Relaxed structures: Fm-3m Pt(100) on Pnna GeAsSe(001)

13 cells of Pt(100) on 2 of GeAsSe(001), with [05-1] along [100]; the film is strained by +1.6% and +1.5% in the plane and −2.5% along its normal. The learned potential PET-MAD placed the film on the substrate, for up to three pairs of terminations. DFT then relaxed up to 6 Å on each side of the interface, with the rest of the substrate held and the rest of the film rigid, and the same atoms of each slab alone.

The interface (As32Ge32Pt78Se32), relaxed in r2SCAN+rVV10:
174
Lattice="10.1823 0 0 0 10.1889 0 0 0 46.08" pbc="T T F"
Se 4.739 1.583 6.646
Se 9.83 1.583 6.646
Se 2.9 8.609 6.644
Se 7.992 8.609 6.644
As 2.148 4.232 6.922
As 7.239 4.232 6.922
As 0.402 5.965 6.92
As 5.493 5.965 6.92
Ge 3.823 0 8.128
Ge 8.914 0 8.128
Ge 1.03 2.556 8.32
Ge 6.122 2.556 8.32
Ge 1.521 7.64 8.322
Ge 6.612 7.64 8.322
Ge 3.821 5.096 8.524
Ge 8.912 5.096 8.524
As 2.145 0.879 9.72
As 7.237 0.879 9.72
As 0.406 9.315 9.726
As 5.497 9.315 9.726
Se 4.718 3.491 10
Se 9.809 3.491 10
Se 2.925 6.698 10
Se 8.016 6.698 10
Se 2.181 3.502 12.623
Se 7.272 3.502 12.623
Se 0.365 6.687 12.623
Se 5.456 6.687 12.623
As 4.691 0.873 12.858
As 9.783 0.873 12.858
As 2.945 9.316 12.858
As 8.037 9.316 12.858
Ge 1.273 5.094 14.109
Ge 6.364 5.094 14.109
Ge 3.595 2.547 14.284
Ge 8.687 2.547 14.284
Ge 4.041 7.642 14.284
Ge 9.133 7.642 14.284
Ge 1.273 0 14.46
Ge 6.364 0 14.46
As 4.691 4.222 15.711
As 9.783 4.222 15.711
As 2.945 5.967 15.711
As 8.037 5.967 15.711
Se 2.181 1.592 15.946
Se 7.272 1.592 15.946
Se 0.365 8.597 15.946
Se 5.456 8.597 15.946
Se 4.726 1.592 18.545
Se 9.818 1.592 18.545
Se 2.91 8.597 18.545
Se 8.002 8.597 18.545
As 2.146 4.222 18.78
As 7.237 4.222 18.78
As 0.4 5.967 18.78
As 5.491 5.967 18.78
Ge 3.818 0 20.03
Ge 8.909 0 20.03
Ge 1.05 2.547 20.206
Ge 6.141 2.547 20.206
Ge 1.496 7.642 20.206
Ge 6.587 7.642 20.206
Ge 3.818 5.094 20.381
Ge 8.909 5.094 20.381
As 2.146 0.873 21.632
As 7.237 0.873 21.632
As 0.4 9.316 21.632
As 5.491 9.316 21.632
Se 4.726 3.502 21.867
Se 9.818 3.502 21.867
Se 2.91 6.687 21.867
Se 8.002 6.687 21.867
Se 2.231 3.65 24.304
Se 0.093 6.617 24.449
As 3.171 9.403 24.52
As 4.942 0.9 24.578
As 9.818 1.012 24.652
Se 7.387 3.514 24.682
As 8.132 9.411 24.791
Se 5.492 6.537 24.96
Ge 3.929 2.791 25.744
Ge 1.756 5.525 25.763
Ge 1.537 0.249 26
Ge 5.751 4.489 26.104
Ge 3.57 7.409 26.144
Ge 9.129 2.85 26.214
Ge 9.266 7.805 26.249
Ge 6.472 0.109 26.359
Se 2.235 2.118 27.424
Se 1.009 8.676 27.552
As 0.253 4.625 27.81
Se 7.623 1.658 27.873
As 8.475 6.076 27.888
Se 5.44 8.858 28.054
As 3.355 6.107 28.525
As 5.832 4.365 28.635
Pt 2.287 1.593 29.74
Pt 4.547 0.076 29.816
Pt 8.698 0.766 29.803
Pt 6.128 2.286 29.791
Pt 10.109 3.179 29.786
Pt 3.744 3.971 29.849
Pt 1.378 5.59 29.842
Pt 7.083 8.674 29.841
Pt 0.746 9.499 29.777
Pt 5.39 6.396 29.938
Pt 9.342 7.196 29.855
Pt 7.802 4.761 29.961
Pt 3.006 7.969 30.022
Pt 6.597 0.474 31.796
Pt 0.338 1.25 31.755
Pt 4.248 1.989 31.762
Pt 8.183 2.785 31.813
Pt 1.891 3.564 31.808
Pt 9.718 5.157 31.838
Pt 8.912 9.114 31.796
Pt 2.651 9.91 31.834
Pt 5.801 4.34 31.884
Pt 3.396 5.926 31.895
Pt 7.36 6.757 31.867
Pt 1.038 7.531 31.865
Pt 5.028 8.318 31.858
Pt 8.555 0.864 33.737
Pt 2.275 1.644 33.743
Pt 6.202 2.4 33.748
Pt 10.12 3.191 33.744
Pt 3.839 3.96 33.748
Pt 0.685 9.505 33.741
Pt 4.616 0.084 33.754
Pt 7.764 4.765 33.763
Pt 1.48 5.546 33.768
Pt 5.397 6.34 33.762
Pt 9.317 7.141 33.763
Pt 3.036 7.927 33.759
Pt 6.971 8.716 33.758
Pt 6.58 0.466 35.65
Pt 0.314 1.249 35.65
Pt 4.23 2.033 35.65
Pt 8.147 2.817 35.65
Pt 1.881 3.6 35.65
Pt 5.797 4.384 35.65
Pt 9.713 5.168 35.65
Pt 3.447 5.952 35.65
Pt 7.364 6.736 35.65
Pt 1.097 7.519 35.65
Pt 5.014 8.303 35.65
Pt 8.93 9.087 35.65
Pt 2.664 9.871 35.65
Pt 4.624 0.074 37.561
Pt 8.54 0.858 37.561
Pt 2.274 1.641 37.561
Pt 6.19 2.425 37.561
Pt 10.107 3.209 37.561
Pt 3.841 3.993 37.561
Pt 7.757 4.776 37.561
Pt 1.491 5.56 37.561
Pt 5.407 6.344 37.561
Pt 9.323 7.128 37.561
Pt 3.057 7.911 37.561
Pt 6.974 8.695 37.561
Pt 0.708 9.479 37.561
Pt 6.583 0.467 39.426
Pt 0.317 1.251 39.426
Pt 4.233 2.035 39.426
Pt 8.149 2.819 39.426
Pt 1.883 3.602 39.426
Pt 5.799 4.386 39.426
Pt 9.716 5.17 39.426
Pt 3.45 5.954 39.426
Pt 7.366 6.737 39.426
Pt 1.1 7.521 39.426
Pt 5.016 8.305 39.426
Pt 8.932 9.089 39.426
Pt 2.666 9.872 39.426

The strained slab of Fm-3m Pt(100) alone (Pt78), relaxed in r2SCAN+rVV10:
78
Lattice="10.1823 0 0 0 10.1889 0 0 0 23.04" pbc="T T F"
Pt 4.647 0.095 6.819
Pt 8.564 0.88 6.819
Pt 2.298 1.663 6.819
Pt 6.214 2.447 6.819
Pt 10.13 3.231 6.819
Pt 3.864 4.014 6.819
Pt 7.78 4.798 6.819
Pt 1.515 5.582 6.819
Pt 5.43 6.365 6.819
Pt 9.346 7.149 6.819
Pt 3.08 7.931 6.819
Pt 6.997 8.716 6.819
Pt 0.73 9.5 6.819
Pt 6.605 0.487 8.679
Pt 0.339 1.27 8.679
Pt 4.255 2.054 8.679
Pt 8.171 2.838 8.68
Pt 1.905 3.621 8.679
Pt 5.822 4.405 8.68
Pt 9.738 5.189 8.679
Pt 3.472 5.973 8.68
Pt 7.388 6.757 8.68
Pt 1.121 7.54 8.679
Pt 5.038 8.324 8.679
Pt 8.954 9.108 8.679
Pt 2.688 9.891 8.678
Pt 4.645 0.094 10.574
Pt 8.562 0.878 10.574
Pt 2.296 1.661 10.574
Pt 6.212 2.445 10.574
Pt 10.128 3.229 10.574
Pt 3.862 4.012 10.574
Pt 7.779 4.796 10.574
Pt 1.512 5.58 10.574
Pt 5.429 6.364 10.574
Pt 9.345 7.148 10.574
Pt 3.079 7.932 10.574
Pt 6.995 8.715 10.574
Pt 0.729 9.499 10.574
Pt 6.603 0.486 12.474
Pt 0.337 1.269 12.474
Pt 4.253 2.053 12.474
Pt 8.17 2.837 12.474
Pt 1.904 3.62 12.474
Pt 5.82 4.404 12.474
Pt 9.736 5.188 12.474
Pt 3.47 5.972 12.474
Pt 7.387 6.755 12.474
Pt 1.12 7.539 12.474
Pt 5.037 8.323 12.474
Pt 8.953 9.107 12.474
Pt 2.687 9.891 12.474
Pt 4.647 0.094 14.386
Pt 8.563 0.878 14.386
Pt 2.297 1.661 14.386
Pt 6.213 2.445 14.386
Pt 10.13 3.229 14.386
Pt 3.864 4.013 14.386
Pt 7.78 4.796 14.386
Pt 1.514 5.58 14.386
Pt 5.43 6.364 14.386
Pt 9.346 7.148 14.386
Pt 3.08 7.931 14.386
Pt 6.997 8.715 14.386
Pt 0.731 9.499 14.386
Pt 6.606 0.487 16.25
Pt 0.34 1.271 16.25
Pt 4.256 2.055 16.25
Pt 8.172 2.839 16.25
Pt 1.906 3.622 16.25
Pt 5.822 4.406 16.25
Pt 9.739 5.19 16.25
Pt 3.473 5.974 16.25
Pt 7.389 6.757 16.25
Pt 1.123 7.541 16.25
Pt 5.039 8.325 16.25
Pt 8.955 9.109 16.25
Pt 2.689 9.892 16.25
